Relaxed crystal structures

C2P8S8 (P-1), relaxed in r2SCAN+D4:
{"group": "P-1", "cell": {"a": 6.582, "b": 6.388, "c": 10.372, "alpha": 84.52, "beta": 76.85, "gamma": 73.02}, "sites": [["C", "2i", 0.0312, 0.0038, 0.058], ["P", "2i", 0.1514, 0.749, 0.1416], ["P", "2i", 0.1001, 0.2147, 0.3016], ["P", "2i", 0.063, 0.8745, 0.3454], ["P", "2i", 0.5769, 0.8127, 0.2513], ["S", "2i", 0.9855, 0.2628, 0.1249], ["S", "2i", 0.4463, 0.1537, 0.2674], ["S", "2i", 0.4943, 0.7174, 0.0866], ["S", "2i", 0.3479, 0.7108, 0.4082]]}

P4OS4 (P21), relaxed in r2SCAN+D4:
{"group": "P2_1", "cell": {"a": 6.341, "b": 11.74, "c": 6.075, "beta": 118.9}, "sites": [["P", "2a", 0.5937, 0.3206, 0.8334], ["P", "2a", 0.2086, 0.351, 0.5626], ["P", "2a", 0.4422, 0.2902, 0.1004], ["P", "2a", 0.3234, 0.0757, 0.6817], ["S", "2a", 0.1407, 0.3965, 0.8554], ["S", "2a", 0.6476, 0.1584, 0.7388], ["S", "2a", 0.0596, 0.1887, 0.4206], ["S", "2a", 0.3321, 0.1175, 0.0252], ["O", "2a", 0.1217, 0.4331, 0.3516]]}

P4TeS4 (P21), relaxed in r2SCAN+D4:
{"group": "P2_1", "cell": {"a": 6.743, "b": 11.799, "c": 6.67, "beta": 114.12}, "sites": [["P", "2a", 0.5637, 0.345, 0.706], ["P", "2a", 0.2094, 0.3193, 0.4863], ["P", "2a", 0.4491, 0.3092, 0.9786], ["P", "2a", 0.4543, 0.075, 0.6771], ["S", "2a", 0.1281, 0.3624, 0.7481], ["S", "2a", 0.6922, 0.1922, 0.6634], ["S", "2a", 0.1695, 0.1446, 0.423], ["S", "2a", 0.4536, 0.1295, 0.981], ["Te", "2a", 0.0057, 0.4256, 0.1731]]}

P4TeS4 (P-1), relaxed in r2SCAN+D4:
{"group": "P-1", "cell": {"a": 6.796, "b": 11.629, "c": 6.392, "alpha": 96.34, "beta": 108.78, "gamma": 84.79}, "sites": [["P", "2i", 0.3178, 0.3417, 0.4604], ["P", "2i", 0.9758, 0.3171, 0.2623], ["P", "2i", 0.2169, 0.2878, 0.7433], ["P", "2i", 0.2448, 0.064, 0.3521], ["S", "2i", 0.9028, 0.3472, 0.5566], ["S", "2i", 0.4565, 0.1909, 0.3542], ["S", "2i", 0.9651, 0.1411, 0.1419], ["S", "2i", 0.2326, 0.1032, 0.6786], ["Te", "2i", 0.7204, 0.4245, 0.9986]]}

P4TeS4 (P1), relaxed in r2SCAN+D4:
{"group": "P1", "cell": {"a": 6.657, "b": 6.753, "c": 6.88, "alpha": 113.02, "beta": 117.39, "gamma": 66.98}, "sites": [["P", "1a", 0.443, 0.673, 0.936], ["P", "1a", 0.0836, 0.6441, 0.68], ["P", "1a", 0.3195, 0.6199, 0.1666], ["P", "1a", 0.4305, 0.1522, 0.7496], ["S", "1a", -0.0352, 0.7429, 0.9484], ["S", "1a", 0.6417, 0.3618, 0.819], ["S", "1a", 0.1096, 0.3042, 0.5192], ["S", "1a", 0.3853, 0.2664, 0.0656], ["Te", "1a", 0.8461, 0.855, 0.4139]]}

P4TeS4 (P-1), relaxed in r2SCAN+D4:
{"group": "P-1", "cell": {"a": 10.939, "b": 6.724, "c": 6.753, "alpha": 86.43, "beta": 78.01, "gamma": 82.56}, "sites": [["P", "2i", 0.403, 0.0278, 0.3113], ["P", "2i", 0.2065, 0.0544, 0.2456], ["P", "2i", 0.301, -0.0513, 0.6312], ["P", "2i", 0.3266, 0.5778, 0.2958], ["S", "2i", 0.1357, 0.118, 0.5524], ["S", "2i", 0.4814, 0.752, 0.1959], ["S", "2i", 0.185, 0.7613, 0.1734], ["S", "2i", 0.2878, 0.6386, 0.6081], ["Te", "2i", 0.1154, 0.2853, 0.0283]]}

B2P6S12 (P-1), relaxed in r2SCAN+D4:
{"group": "P-1", "cell": {"a": 6.347, "b": 5.722, "c": 14.074, "alpha": 105.03, "beta": 95.24, "gamma": 67.13}, "sites": [["B", "2i", 0.5054, 0.9982, 0.2212], ["P", "2i", 0.2464, 0.8674, 0.0275], ["P", "2i", 0.8712, 0.5098, 0.2994], ["P", "2i", 0.8107, 1.0312, 0.4196], ["S", "2i", 0.082, 0.0912, 0.9229], ["S", "2i", 0.3203, 0.1737, 0.1345], ["S", "2i", 0.6128, 0.6459, 0.1934], ["S", "2i", 0.5392, 0.2298, 0.331], ["S", "2i", 0.0592, 0.7575, 0.3119], ["S", "2i", 0.7087, 0.7333, 0.4402]]}

P4S5I2 (P1), relaxed in r2SCAN+D4:
{"group": "P1", "cell": {"a": 8.646, "b": 6.268, "c": 6.629, "alpha": 100.71, "beta": 108.88, "gamma": 84.58}, "sites": [["P", "1a", 0.443, 0.709, 0.277], ["P", "1a", 0.6432, 0.5063, 0.4752], ["P", "1a", 0.2333, 0.4934, 0.1622], ["P", "1a", 0.3369, 0.66, 0.6917], ["S", "1a", 0.374, 0.9049, 0.5254], ["S", "1a", 0.5656, 0.4988, 0.7537], ["S", "1a", 0.1729, 0.4519, 0.4365], ["S", "1a", 0.6085, 0.1915, 0.2889], ["S", "1a", 0.2789, 0.2318, -0.0226], ["I", "1a", 0.8671, 0.0496, 0.5283], ["I", "1a", 0.0038, 0.7225, -0.0271]]}

P4S6I2 (P1), relaxed in r2SCAN+D4:
{"group": "P1", "cell": {"a": 7.569, "b": 6.742, "c": 7.903, "alpha": 92.27, "beta": 66.52, "gamma": 85.02}, "sites": [["P", "1a", 0.65, 0.8, 0.35], ["P", "1a", 0.6761, 0.5775, 0.5456], ["P", "1a", 0.4919, 0.6724, 0.1922], ["P", "1a", 0.2292, 0.7517, 0.6345], ["S", "1a", 0.4089, 0.9819, 0.5403], ["S", "1a", 0.3761, 0.5516, 0.7372], ["S", "1a", 0.2222, 0.6056, 0.3948], ["S", "1a", 0.7775, 0.3235, 0.3619], ["S", "1a", 0.6347, 0.4538, 0.0127], ["S", "1a", -0.0276, 0.8531, 0.818], ["I", "1a", 0.8852, 0.1155, 0.5664], ["I", "1a", 0.4151, 0.9813, 0.0643]]}

P4S5I2 (P1), relaxed in r2SCAN+rVV10:
{"group": "P1", "cell": {"a": 8.015, "b": 7.002, "c": 7.594, "alpha": 99.48, "beta": 49.84, "gamma": 91.8}, "sites": [["P", "1a", 0.65, 0.806, 0.35], ["P", "1a", 0.6278, 0.5883, 0.5459], ["P", "1a", 0.5165, 0.6792, 0.1777], ["P", "1a", 0.1315, 0.7792, 0.7622], ["S", "1a", 0.3688, 0.989, 0.6252], ["S", "1a", 0.2759, 0.5781, 0.8164], ["S", "1a", 0.1844, 0.6462, 0.4527], ["S", "1a", 0.7503, 0.3406, 0.2839], ["S", "1a", 0.6793, 0.4572, -0.0774], ["I", "1a", 1.0284, 0.1844, 0.2723], ["I", "1a", 0.528, 0.9852, 0.0353]]}

P4S6Br2 (P1), relaxed in r2SCAN+rVV10:
{"group": "P1", "cell": {"a": 7.496, "b": 6.509, "c": 7.677, "alpha": 91.76, "beta": 65.57, "gamma": 84.42}, "sites": [["P", "1a", 0.65, 0.806, 0.35], ["P", "1a", 0.6723, 0.5779, 0.555], ["P", "1a", 0.4924, 0.6673, 0.1931], ["P", "1a", 0.2176, 0.7624, 0.6492], ["S", "1a", 0.4034, 0.9972, 0.547], ["S", "1a", 0.3685, 0.5487, 0.7509], ["S", "1a", 0.2134, 0.6101, 0.401], ["S", "1a", 0.7833, 0.316, 0.3604], ["S", "1a", 0.6413, 0.4342, 0.0154], ["S", "1a", 0.958, 0.8694, 0.839], ["Br", "1a", 0.8833, 0.1233, 0.554], ["Br", "1a", 0.4251, 0.9519, 0.0637]]}

P4S5I2 (P1), relaxed in r2SCAN+rVV10:
{"group": "P1", "cell": {"a": 9.034, "b": 6.265, "c": 6.63, "alpha": 100.55, "beta": 60.96, "gamma": 92.23}, "sites": [["P", "1a", 0.5, 0.8, 0.3], ["P", "1a", 0.7079, 0.6038, 0.2931], ["P", "1a", 0.2861, 0.5841, 0.4154], ["P", "1a", 0.3772, 0.7694, 0.8408], ["S", "1a", 0.4162, 0.0052, 0.6242], ["S", "1a", 0.6188, 0.6132, 0.6628], ["S", "1a", 0.2206, 0.5469, 0.7588], ["S", "1a", 0.6771, 0.281, 0.1571], ["S", "1a", 0.3359, 0.32, 0.1814], ["I", "1a", 0.9254, 0.1449, 0.1689], ["I", "1a", 0.0428, 0.8139, 0.4856]]}

P4S5I2 (P1), relaxed in r2SCAN+D4:
{"group": "P1", "cell": {"a": 9.039, "b": 6.259, "c": 6.632, "alpha": 100.86, "beta": 65.14, "gamma": 92.75}, "sites": [["P", "1a", 0.5, 0.8, 0.3], ["P", "1a", 0.7001, 0.5983, 0.2987], ["P", "1a", 0.2909, 0.5834, 0.3935], ["P", "1a", 0.3949, 0.751, 0.8198], ["S", "1a", 0.4316, -0.0038, 0.6171], ["S", "1a", 0.623, 0.5899, 0.654], ["S", "1a", 0.231, 0.5423, 0.7278], ["S", "1a", 0.6666, 0.283, 0.1448], ["S", "1a", 0.3361, 0.321, 0.1634], ["I", "1a", 0.926, 0.1428, 0.1229], ["I", "1a", 0.062, 0.812, 0.4328]]}

P4S5I2 (P1), relaxed in r2SCAN:
{"group": "P1", "cell": {"a": 9.24, "b": 6.397, "c": 6.747, "alpha": 100.69, "beta": 71.15, "gamma": 92.86}, "sites": [["P", "1a", 0.5, 0.8, 0.3], ["P", "1a", 0.6886, 0.6029, 0.3184], ["P", "1a", 0.3009, 0.5847, 0.3604], ["P", "1a", 0.4089, 0.7347, 0.7914], ["S", "1a", 0.4418, 0.9823, 0.6038], ["S", "1a", 0.6214, 0.5804, 0.6527], ["S", "1a", 0.2508, 0.5342, 0.6773], ["S", "1a", 0.6557, 0.3021, 0.1492], ["S", "1a", 0.3338, 0.3315, 0.1409], ["I", "1a", 0.9133, 0.1634, 0.0966], ["I", "1a", 0.0889, 0.8139, 0.3739]]}
